Relaxed structures from a DFT study of these cases:
- MoO2Cl2 adsorbed on a full inhibitor layer of ethanol (bound by EtOH → C2H5O* + ½ H2; 4.7 per nm²) on bare Cu(111)
- the reaction MoO2Cl2 → MoO2Cl* + Cl* at a full inhibitor layer of ethanol (bound by EtOH → C2H5O* + ½ H2; 4.7 per nm²) on bare Cu(111)
- the reaction [C2H5O]* + MoO2Cl2 → Cl* + [C2H5O]MoO2Cl at a full inhibitor layer of ethanol (bound by EtOH → C2H5O* + ½ H2; 4.7 per nm²) on bare Cu(111)
- MoO2Cl2 adsorbed on a full inhibitor layer of ethanol (bound by EtOH → C2H5O* + ½ H2; 4.7 per nm²), less one molecule per cell, on bare Cu(111)
- the reaction MoO2Cl2 → MoO2Cl* + Cl* at a full inhibitor layer of ethanol (bound by EtOH → C2H5O* + ½ H2; 4.7 per nm²), less one molecule per cell, on bare Cu(111)

They can include metastable forms and reference structures, such as a clean host or a free molecule. Learned potentials proposed many of the starting structures, and made any amorphous part.

A slab (C14Cl2Cu108H35MoO9), relaxed in r2SCAN+rVV10 with the first 54 atoms held:
169
Lattice="13.0813 0 0 -6.5407 11.3288 0 0 0 27.5" pbc="T T F"
Cu 2.907 0 6
Cu 7.267 0 6
Cu 11.628 0 6
Cu 0.727 1.259 6
Cu 5.087 1.259 6
Cu 9.448 1.259 6
Cu -1.454 2.518 6
Cu 2.907 2.518 6
Cu 7.267 2.518 6
Cu 0.727 3.776 6
Cu 5.087 3.776 6
Cu 9.448 3.776 6
Cu -1.454 5.035 6
Cu 2.907 5.035 6
Cu 7.267 5.035 6
Cu -3.634 6.294 6
Cu 0.727 6.294 6
Cu 5.087 6.294 6
Cu -1.454 7.553 6
Cu 2.907 7.553 6
Cu 7.267 7.553 6
Cu -3.634 8.811 6
Cu 0.727 8.811 6
Cu 5.087 8.811 6
Cu -5.814 10.07 6
Cu -1.453 10.07 6
Cu 2.907 10.07 6
Cu 1.454 0 8.055
Cu 5.814 0 8.055
Cu 10.174 0 8.055
Cu -0.727 1.259 8.055
Cu 3.634 1.259 8.055
Cu 7.994 1.259 8.055
Cu 1.454 2.518 8.055
Cu 5.814 2.518 8.055
Cu 10.174 2.518 8.055
Cu -0.727 3.776 8.055
Cu 3.634 3.776 8.055
Cu 7.994 3.776 8.055
Cu -2.907 5.035 8.055
Cu 1.454 5.035 8.055
Cu 5.814 5.035 8.055
Cu -0.727 6.294 8.055
Cu 3.634 6.294 8.055
Cu 7.994 6.294 8.055
Cu -2.907 7.553 8.055
Cu 1.454 7.553 8.055
Cu 5.814 7.553 8.055
Cu -5.087 8.811 8.055
Cu -0.727 8.811 8.055
Cu 3.634 8.811 8.055
Cu -2.907 10.07 8.055
Cu 1.454 10.07 8.055
Cu 5.814 10.07 8.055
Cu 2.175 1.247 10.078
Cu 6.523 1.232 10.111
Cu 10.886 1.228 10.13
Cu -0.024 2.524 10.117
Cu 4.35 2.497 10.079
Cu 8.729 2.495 10.082
Cu 10.884 3.748 10.071
Cu 2.179 3.759 10.099
Cu 6.554 3.778 10.078
Cu 0.011 5.028 10.099
Cu 4.346 5.038 10.109
Cu 8.723 5.026 10.15
Cu -2.198 6.3 10.097
Cu 2.163 6.288 10.125
Cu 6.541 6.284 10.087
Cu -0.019 7.517 10.126
Cu 4.364 7.536 10.133
Cu 8.711 7.547 10.106
Cu -2.174 8.801 10.122
Cu 2.185 8.783 10.076
Cu 6.539 8.788 10.104
Cu -4.363 10.071 10.15
Cu -0.011 10.053 10.081
Cu 4.349 10.055 10.103
Cu -2.187 11.319 10.109
Cu 2.16 11.325 10.143
Cu 6.516 11.306 10.074
Cu 0.698 1.244 12.049
Cu -1.474 4.995 12.027
Cu 0.747 8.808 12.05
Cu 2.88 2.545 12.105
Cu 7.257 2.511 12.071
Cu 5.11 3.757 12.063
Cu 9.417 3.786 12.143
Cu 2.984 5.009 12.138
Cu 7.285 7.558 12.128
Cu 5.06 8.76 12.135
Cu 2.843 10.035 12.147
Cu -5.783 10.076 12.138
Cu -1.466 10.081 12.125
Cu 7.248 0 12.202
Cu 11.576 0.006 12.153
Cu 9.383 1.181 12.199
Cu 5.131 1.297 12.154
Cu -1.419 2.495 12.161
Cu 0.679 3.698 12.165
Cu 7.267 4.976 12.175
Cu 0.689 6.241 12.207
Cu 5.085 6.242 12.173
Cu 9.447 6.229 12.181
Cu -1.425 7.53 12.191
Cu 2.957 7.537 12.169
Cu -3.662 8.868 12.151
Cu -3.676 11.313 12.18
O 3.605 1.325 13.495
O 10.172 2.507 13.501
O 1.57 4.846 13.511
O -2.985 7.602 13.495
O 5.809 10.022 13.476
O 6.563 6.315 13.554
O 0.236 7.662 13.701
O 2.967 7.453 14.194
Cl -0.474 10.615 14.195
Mo 1.644 8.531 14.498
H 1.068 0.111 14.843
H 4.656 3.401 14.77
H 8.623 4.198 14.829
C 3.659 1.495 14.911
C 10.204 2.777 14.899
C 1.712 4.703 14.925
C 6.613 5.992 14.947
C -2.881 7.785 14.911
C 6.017 9.998 14.886
H 5.739 2.021 15.017
H 0.528 2.906 14.993
H 6.738 4.908 15.043
H 12.54 0.809 15.086
H 10.97 3.534 15.084
H 2.682 4.237 15.129
H -2.204 8.625 15.1
H 6.673 9.149 15.12
H 8.068 2.563 15.172
H -1.363 6.31 15.171
H 8.748 0.667 15.301
H 2.688 1.874 15.252
C 4.772 2.445 15.294
H 4.494 5.884 15.276
H -3.876 8.051 15.292
O 2.542 10.002 15.263
C -6.435 11.294 15.343
H 3.824 0.514 15.369
H 10.506 1.867 15.425
C 8.865 3.283 15.373
H -0.358 4.395 15.361
H -3.024 5.691 15.355
H 1.72 5.695 15.383
H 7.504 6.468 15.376
H 5.05 9.83 15.37
C 0.59 3.875 15.498
C -2.358 6.531 15.562
H 5.173 7.474 15.591
C 5.363 6.405 15.681
C 2.194 11.153 15.997
H 4.767 2.639 16.371
H 8.88 3.508 16.442
H 1.17 11.046 16.37
H -6.269 11.295 16.423
H 0.737 3.708 16.568
H -2.273 6.659 16.643
Cl 0.608 8.239 16.605
H 5.457 6.152 16.741
H 10.725 0.111 16.803
C 9.696 0.017 17.15
H 9.433 0.922 17.701
H 3.095 10.496 17.832

A slab (C14Cl2Cu108H35MoO9), relaxed in r2SCAN+rVV10 with the first 54 atoms held:
169
Lattice="13.0813 0 0 -6.5407 11.3288 0 0 0 27.5" pbc="T T F"
Cu 2.907 0 6
Cu 7.267 0 6
Cu 11.628 0 6
Cu 0.727 1.259 6
Cu 5.087 1.259 6
Cu 9.448 1.259 6
Cu -1.454 2.518 6
Cu 2.907 2.518 6
Cu 7.267 2.518 6
Cu 0.727 3.776 6
Cu 5.087 3.776 6
Cu 9.448 3.776 6
Cu -1.454 5.035 6
Cu 2.907 5.035 6
Cu 7.267 5.035 6
Cu -3.634 6.294 6
Cu 0.727 6.294 6
Cu 5.087 6.294 6
Cu -1.454 7.553 6
Cu 2.907 7.553 6
Cu 7.267 7.553 6
Cu -3.634 8.811 6
Cu 0.727 8.811 6
Cu 5.087 8.811 6
Cu -5.814 10.07 6
Cu -1.453 10.07 6
Cu 2.907 10.07 6
Cu 1.454 0 8.055
Cu 5.814 0 8.055
Cu 10.174 0 8.055
Cu -0.727 1.259 8.055
Cu 3.634 1.259 8.055
Cu 7.994 1.259 8.055
Cu 1.454 2.518 8.055
Cu 5.814 2.518 8.055
Cu 10.174 2.518 8.055
Cu -0.727 3.776 8.055
Cu 3.634 3.776 8.055
Cu 7.994 3.776 8.055
Cu -2.907 5.035 8.055
Cu 1.454 5.035 8.055
Cu 5.814 5.035 8.055
Cu -0.727 6.294 8.055
Cu 3.634 6.294 8.055
Cu 7.994 6.294 8.055
Cu -2.907 7.553 8.055
Cu 1.454 7.553 8.055
Cu 5.814 7.553 8.055
Cu -5.087 8.811 8.055
Cu -0.727 8.811 8.055
Cu 3.634 8.811 8.055
Cu -2.907 10.07 8.055
Cu 1.454 10.07 8.055
Cu 5.814 10.07 8.055
Cu 2.17 1.248 10.074
Cu 6.517 1.227 10.111
Cu 10.881 1.233 10.134
Cu -0.034 2.524 10.116
Cu 4.347 2.49 10.087
Cu 8.723 2.493 10.078
Cu 10.882 3.749 10.067
Cu 2.178 3.753 10.1
Cu 6.552 3.777 10.081
Cu 0.013 5.03 10.097
Cu 4.345 5.033 10.104
Cu -2.199 6.298 10.093
Cu 2.166 6.283 10.126
Cu 6.543 6.276 10.075
Cu -0.015 7.515 10.134
Cu 4.364 7.538 10.123
Cu 8.715 7.545 10.088
Cu -2.172 8.798 10.109
Cu 2.183 8.78 10.08
Cu 6.533 8.793 10.09
Cu -0.004 10.044 10.084
Cu -4.368 10.068 10.136
Cu 4.345 10.054 10.097
Cu -2.184 11.315 10.103
Cu 2.161 11.325 10.146
Cu 6.514 11.308 10.068
Cu 8.717 5.028 10.152
Cu 0.686 1.246 12.041
Cu -1.474 4.998 12.023
Cu 11.572 0.005 12.14
Cu 2.875 2.536 12.119
Cu 7.248 2.501 12.069
Cu 5.11 3.748 12.066
Cu 9.417 3.784 12.12
Cu 2.996 5.003 12.136
Cu 5.096 6.244 12.139
Cu 7.29 7.572 12.08
Cu 0.761 8.793 12.075
Cu 5.057 8.769 12.129
Cu -3.661 8.86 12.122
Cu -5.788 10.08 12.132
Cu -1.461 10.064 12.107
Cu -3.682 11.302 12.145
Cu 9.381 1.19 12.213
Cu 5.122 1.286 12.179
Cu -1.44 2.499 12.181
Cu 0.669 3.695 12.154
Cu 7.266 4.957 12.205
Cu 0.698 6.236 12.218
Cu 9.444 6.232 12.178
Cu -1.42 7.525 12.189
Cu 2.97 7.53 12.168
Cu 2.847 10.033 12.15
Cu 0.707 11.325 12.192
O 3.556 1.258 13.495
O 10.124 2.552 13.536
O 1.588 4.809 13.502
O 6.588 6.389 13.504
O -2.977 7.618 13.487
O 5.81 10.033 13.479
O 0.331 7.613 13.75
O 3.089 7.437 14.236
Cl -0.472 10.569 14.161
Mo 1.738 8.492 14.516
H 0.678 0.575 14.698
H 8.385 4.296 14.697
H 12.04 0.93 14.91
C 3.485 1.204 14.92
C 10.043 2.943 14.906
C 1.674 4.638 14.916
C 6.427 6.551 14.913
C -2.973 7.903 14.891
C 5.983 10.166 14.89
H 7.906 2.632 15.04
H 0.221 3.052 14.99
H 4.613 5.425 15.028
H 10.759 3.753 15.074
H 2.536 3.999 15.134
H 5.93 7.508 15.093
H -2.31 8.756 15.064
H 3.6 0.159 15.231
C 12.851 0.27 15.229
H 8.778 0.697 15.225
H 2.49 1.546 15.229
H 4.441 3.098 15.19
H -0.439 4.678 15.231
H -3.991 8.193 15.18
H 6.802 9.507 15.202
O 2.575 10.027 15.226
H 5.544 1.716 15.257
C 8.649 3.401 15.27
H 6.087 4.466 15.289
H 1.856 5.612 15.378
H -1.474 6.468 15.383
H 7.423 6.583 15.372
H 5.062 9.838 15.381
C 4.551 2.072 15.539
H 10.352 2.1 15.532
C 0.406 4.026 15.454
C 5.606 5.425 15.486
H -3.143 5.844 15.479
C -2.499 6.705 15.672
C 2.181 11.186 15.926
H 1.137 11.083 16.238
H -0.064 0.404 16.302
H 8.586 3.641 16.336
H 0.464 3.898 16.538
H 4.472 2.067 16.63
H 5.486 5.541 16.566
Cl 0.716 8.239 16.635
H -2.503 6.916 16.744
H 10.657 0.173 16.848
C 9.611 0.058 17.134
H 9.3 0.954 17.677
H 2.983 10.53 17.804

A slab (C14Cu108H35O7), relaxed in r2SCAN+rVV10 with the first 54 atoms held:
164
Lattice="13.0813 0 0 -6.5407 11.3288 0 0 0 25" pbc="T T F"
Cu 2.907 0 6
Cu 7.267 0 6
Cu 11.628 0 6
Cu 0.727 1.259 6
Cu 5.087 1.259 6
Cu 9.448 1.259 6
Cu -1.454 2.518 6
Cu 2.907 2.518 6
Cu 7.267 2.518 6
Cu 0.727 3.776 6
Cu 5.087 3.776 6
Cu 9.448 3.776 6
Cu -1.454 5.035 6
Cu 2.907 5.035 6
Cu 7.267 5.035 6
Cu -3.634 6.294 6
Cu 0.727 6.294 6
Cu 5.087 6.294 6
Cu -1.454 7.553 6
Cu 2.907 7.553 6
Cu 7.267 7.553 6
Cu -3.634 8.811 6
Cu 0.727 8.811 6
Cu 5.087 8.811 6
Cu -5.814 10.07 6
Cu -1.453 10.07 6
Cu 2.907 10.07 6
Cu 1.454 0 8.056
Cu 5.814 0 8.056
Cu 10.174 0 8.056
Cu -0.727 1.259 8.056
Cu 3.634 1.259 8.056
Cu 7.994 1.259 8.056
Cu 1.454 2.518 8.056
Cu 5.814 2.518 8.056
Cu 10.174 2.518 8.056
Cu -0.727 3.776 8.056
Cu 3.634 3.776 8.056
Cu 7.994 3.776 8.056
Cu -2.907 5.035 8.056
Cu 1.454 5.035 8.056
Cu 5.814 5.035 8.056
Cu -0.727 6.294 8.056
Cu 3.634 6.294 8.056
Cu 7.994 6.294 8.056
Cu -2.907 7.553 8.056
Cu 1.454 7.553 8.056
Cu 5.814 7.553 8.056
Cu -5.087 8.811 8.056
Cu -0.727 8.811 8.056
Cu 3.634 8.811 8.056
Cu -2.907 10.07 8.056
Cu 1.454 10.07 8.056
Cu 5.814 10.07 8.056
Cu 6.516 1.246 10.091
Cu 10.898 1.241 10.137
Cu 2.178 1.253 10.082
Cu -0.026 2.53 10.128
Cu 4.344 2.494 10.097
Cu 8.725 2.498 10.083
Cu 2.181 3.76 10.117
Cu 6.548 3.777 10.087
Cu 10.881 3.751 10.086
Cu 0.009 5.026 10.086
Cu 4.347 5.033 10.117
Cu -2.2 6.293 10.083
Cu 2.172 6.285 10.114
Cu 6.538 6.281 10.086
Cu -0.012 7.528 10.144
Cu 4.354 7.538 10.145
Cu 8.712 7.545 10.104
Cu -2.195 8.794 10.081
Cu 2.181 8.791 10.088
Cu 6.533 8.79 10.093
Cu 0.004 10.04 10.075
Cu -4.36 10.07 10.141
Cu 4.349 10.054 10.126
Cu -2.187 11.326 10.087
Cu 2.191 11.316 10.123
Cu 6.518 11.313 10.069
Cu 8.717 5.021 10.155
Cu -1.465 5.014 12.033
Cu 7.236 -0.001 12.092
Cu 0.711 1.256 12.054
Cu 7.238 2.49 12.083
Cu 5.095 3.74 12.078
Cu 7.289 7.569 12.101
Cu 0.673 8.812 12.137
Cu -5.787 10.081 12.107
Cu -1.434 10.066 12.058
Cu -3.65 11.298 12.149
Cu 11.612 0.015 12.165
Cu 5.141 1.238 12.188
Cu 9.38 1.2 12.174
Cu -1.411 2.508 12.196
Cu 2.888 2.528 12.152
Cu 0.699 3.721 12.168
Cu 9.414 3.782 12.165
Cu 2.971 5.013 12.161
Cu 7.253 4.954 12.185
Cu 5.069 6.249 12.176
Cu 9.44 6.221 12.162
Cu 0.67 6.299 12.167
Cu 2.922 7.506 12.165
Cu -1.433 7.55 12.162
Cu 5.065 8.75 12.155
Cu -3.652 8.862 12.151
Cu 2.879 10.09 12.17
O 3.619 1.237 13.542
O 10.134 2.475 13.531
O 1.482 5.018 13.52
O 6.611 6.349 13.529
O -2.959 7.565 13.502
O 2.117 8.786 13.533
O 5.844 10.018 13.526
H 0.824 0.601 14.615
H 7.797 2.275 14.831
C 3.624 1.011 14.948
C 9.939 2.421 14.937
C 1.563 4.861 14.932
C 6.566 6.291 14.945
C -2.858 7.683 14.913
C 1.74 8.914 14.894
H 7.251 9.46 14.923
C 6.333 10.063 14.863
H 5.625 0.228 14.966
H 0.669 2.909 14.979
H 8.406 3.929 14.969
H 5.783 4.288 14.974
H 1.078 9.786 14.995
H -0.484 4.234 15.142
H 4.554 5.556 15.069
H -1.123 6.435 15.066
H -2.319 8.611 15.149
H 3.124 0.054 15.152
H 12.249 0.765 15.212
H 2.564 4.491 15.187
H -2.657 5.565 15.218
H 1.16 8.027 15.182
C 0.074 0.159 15.281
H 10.083 1.385 15.272
H 5.522 1.952 15.342
C 8.555 2.901 15.313
H 7.568 6.04 15.32
H 6.304 7.283 15.333
H -3.869 7.766 15.333
H 3.037 1.801 15.435
H 10.706 3.037 15.423
C 0.512 3.893 15.428
C 5.553 5.266 15.407
H 1.445 5.845 15.404
C 5.036 0.985 15.49
C -2.131 6.487 15.485
H 5.594 9.607 15.53
H 3.503 9.974 15.477
H 3.628 8.217 15.658
C 2.959 9.074 15.772
H 0.452 0.204 16.306
H 8.405 2.865 16.395
H 0.552 3.794 16.517
H 5.549 5.178 16.497
H 5.038 0.751 16.559
H -2.057 6.546 16.574
H 2.675 9.166 16.824

A slab (C14Cl2Cu108H35MoO9), relaxed in r2SCAN+rVV10 with the first 54 atoms held:
169
Lattice="13.0813 0 0 -6.5407 11.3288 0 0 0 27.5" pbc="T T F"
Cu 2.907 0 6
Cu 7.267 0 6
Cu 11.628 0 6
Cu 0.727 1.259 6
Cu 5.087 1.259 6
Cu 9.448 1.259 6
Cu -1.454 2.518 6
Cu 2.907 2.518 6
Cu 7.267 2.518 6
Cu 0.727 3.776 6
Cu 5.087 3.776 6
Cu 9.448 3.776 6
Cu -1.454 5.035 6
Cu 2.907 5.035 6
Cu 7.267 5.035 6
Cu -3.634 6.294 6
Cu 0.727 6.294 6
Cu 5.087 6.294 6
Cu -1.454 7.553 6
Cu 2.907 7.553 6
Cu 7.267 7.553 6
Cu -3.634 8.811 6
Cu 0.727 8.811 6
Cu 5.087 8.811 6
Cu -5.814 10.07 6
Cu -1.453 10.07 6
Cu 2.907 10.07 6
Cu 1.454 0 8.055
Cu 5.814 0 8.055
Cu 10.174 0 8.055
Cu -0.727 1.259 8.055
Cu 3.634 1.259 8.055
Cu 7.994 1.259 8.055
Cu 1.454 2.518 8.055
Cu 5.814 2.518 8.055
Cu 10.174 2.518 8.055
Cu -0.727 3.776 8.055
Cu 3.634 3.776 8.055
Cu 7.994 3.776 8.055
Cu -2.907 5.035 8.055
Cu 1.454 5.035 8.055
Cu 5.814 5.035 8.055
Cu -0.727 6.294 8.055
Cu 3.634 6.294 8.055
Cu 7.994 6.294 8.055
Cu -2.907 7.553 8.055
Cu 1.454 7.553 8.055
Cu 5.814 7.553 8.055
Cu -5.087 8.811 8.055
Cu -0.727 8.811 8.055
Cu 3.634 8.811 8.055
Cu -2.907 10.07 8.055
Cu 1.454 10.07 8.055
Cu 5.814 10.07 8.055
Cu 2.161 1.248 10.109
Cu 6.512 1.25 10.091
Cu 10.89 1.245 10.103
Cu -0.011 2.508 10.149
Cu 4.345 2.496 10.087
Cu 8.723 2.497 10.078
Cu 2.18 3.755 10.112
Cu 6.553 3.787 10.105
Cu 10.89 3.762 10.084
Cu -0.003 5.024 10.093
Cu 4.331 5.015 10.092
Cu 8.706 5.019 10.13
Cu -2.182 6.3 10.1
Cu 2.173 6.287 10.114
Cu 6.544 6.269 10.073
Cu -4.347 7.543 10.084
Cu -0.011 7.532 10.14
Cu 4.36 7.545 10.08
Cu -2.201 8.792 10.142
Cu 2.163 8.802 10.116
Cu 6.519 8.804 10.109
Cu -0.013 10.049 10.08
Cu 4.348 10.048 10.111
Cu -4.371 10.053 10.139
Cu -2.184 11.31 10.112
Cu 2.198 11.31 10.135
Cu 6.541 11.312 10.081
Cu 7.262 0.016 12.082
Cu 2.904 2.535 12.143
Cu 7.235 2.514 12.082
Cu 5.104 3.772 12.086
Cu 9.38 3.774 12.108
Cu -1.446 5.012 12.066
Cu 5.094 6.245 12.064
Cu 9.401 6.293 12.116
Cu 2.91 7.512 12.11
Cu 7.262 7.513 12.058
Cu -1.473 10.107 12.126
Cu -3.671 11.268 12.123
Cu 5.048 11.305 12.077
Cu 9.389 1.213 12.187
Cu 0.722 1.275 12.168
Cu 5.156 1.266 12.167
Cu -1.432 2.53 12.156
Cu 0.712 3.731 12.155
Cu 2.991 5.019 12.166
Cu 0.732 6.31 12.157
Cu -1.475 7.507 12.206
Cu 5.141 8.729 12.167
Cu -3.688 8.792 12.218
Cu 0.768 8.82 12.152
Cu 7.241 10.017 12.174
Cu 2.864 10.104 12.211
Cu 7.235 5.03 12.27
O 12.991 0.006 13.509
O 3.624 1.188 13.477
O 10.149 2.544 13.502
O 1.5 4.981 13.516
O 3.655 8.757 13.514
O -0.7 8.89 13.496
Cl -2.323 5.902 14.009
O 7.494 5.6 14.228
O -3.766 8.792 14.2
Mo 8.147 7.534 14.624
H 6.721 3.787 14.715
H 7.901 1.994 14.843
H 0.306 3.007 14.849
H 5.838 0.924 14.924
C 3.694 1.01 14.894
C 9.913 2.73 14.904
C 1.668 4.667 14.901
H 4.878 5.474 14.862
C 3.555 8.373 14.895
C -0.732 9.041 14.918
C 5.954 11.254 14.851
H 11.748 0.716 14.981
H 2.582 4.067 15.006
H 2.978 7.442 14.951
O 6.71 8.314 15.038
H 5.457 10.289 14.954
H 9.632 3.774 15.075
H -3.02 11.281 15.114
H 9.107 0.758 15.195
H 5.166 2.531 15.231
C 6.878 4.753 15.207
H 0.952 7.737 15.166
H -1.78 9.097 15.228
H -0.249 9.995 15.162
H 4.56 8.158 15.262
H 1.966 9.777 15.259
C 5.03 1.466 15.423
H 2.884 1.587 15.351
C 8.83 1.796 15.382
H 10.853 2.554 15.439
C 0.472 3.916 15.439
H -0.431 4.526 15.382
H 1.817 5.6 15.456
H -0.6 6.977 15.54
C -0.029 7.899 15.616
C 5.56 5.306 15.704
C 2.903 9.455 15.72
H -5.264 10.618 15.699
H 0.968 1.033 15.85
H 3.555 10.322 15.81
C 0.51 0.045 15.876
H 7.572 4.604 16.04
H 5.701 6.252 16.228
H 5.091 4.6 16.394
H 5.105 1.289 16.5
H 8.645 1.927 16.452
H 0.635 3.627 16.481
Cl 8.954 6.729 16.656
H 0.111 8.137 16.674
H 2.683 9.086 16.725
H -6.443 11.214 16.876

A slab (C14Cl2Cu108H35MoO9), relaxed in r2SCAN+rVV10 with the first 54 atoms held:
169
Lattice="13.0813 0 0 -6.5407 11.3288 0 0 0 27.5" pbc="T T F"
Cu 2.907 0 6
Cu 7.267 0 6
Cu 11.628 0 6
Cu 0.727 1.259 6
Cu 5.087 1.259 6
Cu 9.448 1.259 6
Cu -1.454 2.518 6
Cu 2.907 2.518 6
Cu 7.267 2.518 6
Cu 0.727 3.776 6
Cu 5.087 3.776 6
Cu 9.448 3.776 6
Cu -1.454 5.035 6
Cu 2.907 5.035 6
Cu 7.267 5.035 6
Cu -3.634 6.294 6
Cu 0.727 6.294 6
Cu 5.087 6.294 6
Cu -1.454 7.553 6
Cu 2.907 7.553 6
Cu 7.267 7.553 6
Cu -3.634 8.811 6
Cu 0.727 8.811 6
Cu 5.087 8.811 6
Cu -5.814 10.07 6
Cu -1.453 10.07 6
Cu 2.907 10.07 6
Cu 1.454 0 8.055
Cu 5.814 0 8.055
Cu 10.174 0 8.055
Cu -0.727 1.259 8.055
Cu 3.634 1.259 8.055
Cu 7.994 1.259 8.055
Cu 1.454 2.518 8.055
Cu 5.814 2.518 8.055
Cu 10.174 2.518 8.055
Cu -0.727 3.776 8.055
Cu 3.634 3.776 8.055
Cu 7.994 3.776 8.055
Cu -2.907 5.035 8.055
Cu 1.454 5.035 8.055
Cu 5.814 5.035 8.055
Cu -0.727 6.294 8.055
Cu 3.634 6.294 8.055
Cu 7.994 6.294 8.055
Cu -2.907 7.553 8.055
Cu 1.454 7.553 8.055
Cu 5.814 7.553 8.055
Cu -5.087 8.811 8.055
Cu -0.727 8.811 8.055
Cu 3.634 8.811 8.055
Cu -2.907 10.07 8.055
Cu 1.454 10.07 8.055
Cu 5.814 10.07 8.055
Cu 2.163 1.245 10.096
Cu 10.891 1.242 10.098
Cu 6.503 1.251 10.089
Cu -0.008 2.51 10.141
Cu 4.343 2.494 10.091
Cu 8.724 2.503 10.086
Cu 2.177 3.756 10.116
Cu 6.549 3.785 10.097
Cu 10.887 3.768 10.106
Cu -0.012 5.018 10.096
Cu 4.331 5.011 10.09
Cu 8.715 4.997 10.112
Cu -2.178 6.294 10.099
Cu 2.18 6.282 10.111
Cu 6.555 6.267 10.1
Cu -0.014 7.527 10.121
Cu 4.358 7.542 10.085
Cu 8.705 7.553 10.083
Cu -2.195 8.783 10.134
Cu 2.17 8.792 10.099
Cu 6.521 8.796 10.126
Cu -4.371 10.042 10.135
Cu -0.012 10.051 10.067
Cu 4.354 10.057 10.094
Cu -2.183 11.308 10.109
Cu 2.188 11.319 10.114
Cu 6.536 11.311 10.074
Cu 9.409 6.296 12.046
Cu 7.253 0.021 12.073
Cu 0.722 1.266 12.14
Cu -1.422 2.529 12.141
Cu 2.895 2.529 12.142
Cu 7.228 2.496 12.078
Cu 5.104 3.77 12.089
Cu -1.48 5.025 12.119
Cu 5.084 6.234 12.067
Cu 0.73 6.31 12.116
Cu 2.908 7.498 12.137
Cu 7.202 7.532 12.137
Cu 0.78 8.818 12.097
Cu 5.095 8.776 12.144
Cu -1.466 10.106 12.118
Cu 2.859 10.126 12.138
Cu -3.669 11.246 12.102
Cu 5.047 11.316 12.092
Cu 9.383 1.22 12.175
Cu 5.143 1.266 12.195
Cu 0.704 3.732 12.163
Cu 9.391 3.781 12.162
Cu 2.993 5.006 12.18
Cu -1.466 7.488 12.227
Cu -3.655 8.777 12.201
Cu 7.253 10.039 12.158
Cu 7.259 4.997 12.252
O 13.006 0.011 13.523
O 3.561 1.157 13.473
O 10.198 2.484 13.495
O 1.467 5.045 13.492
O 3.576 8.844 13.484
O -0.638 8.894 13.461
O 6.979 7.648 14.146
O 7.975 5.071 14.16
Cl -1.902 5.852 14.238
O -3.528 8.553 14.188
Mo 8.607 7.093 14.438
H 7.051 3.328 14.682
H 5.322 5.118 14.805
H 0.981 10.548 14.778
C 12.811 0.177 14.932
C 3.406 0.983 14.88
C 10.151 2.541 14.924
C 1.431 5.025 14.92
C 3.445 8.909 14.905
C -0.516 8.999 14.878
H -0.67 11.144 14.911
H 1.366 2.894 15.043
H -0.227 3.676 15.042
H 11.735 0.235 15.125
H 2.338 1.021 15.116
H 8.218 1.598 15.068
C 7.284 4.297 15.146
H 2.383 9.022 15.146
H -2.782 11.309 15.15
H 9.575 0.483 15.194
H 0.157 1.142 15.225
H 9.833 3.545 15.216
H 3.512 6.789 15.165
H 0.159 8.206 15.224
H 11.165 2.395 15.308
H 3.801 3.044 15.312
H 2.457 5.106 15.296
H 0.869 5.899 15.268
H 5.075 7.588 15.327
H -1.5 8.817 15.319
H 3.966 9.805 15.258
C 0.014 10.363 15.254
H 5.225 2.006 15.398
C 0.797 3.75 15.412
C 9.226 1.481 15.472
H 6.386 9.439 15.522
H -5.14 10.258 15.481
C 4.157 2.059 15.622
C 6.014 4.948 15.637
C 4.014 7.677 15.552
C 6.886 10.383 15.73
H 7.96 4.118 15.988
H 6.225 5.902 16.117
H 0.135 10.457 16.337
H 5.525 4.303 16.37
H 0.778 3.715 16.505
H 9.173 1.54 16.562
H 3.878 7.709 16.636
H 4.02 1.961 16.702
Cl 8.961 6.594 16.681
H 6.802 10.596 16.799
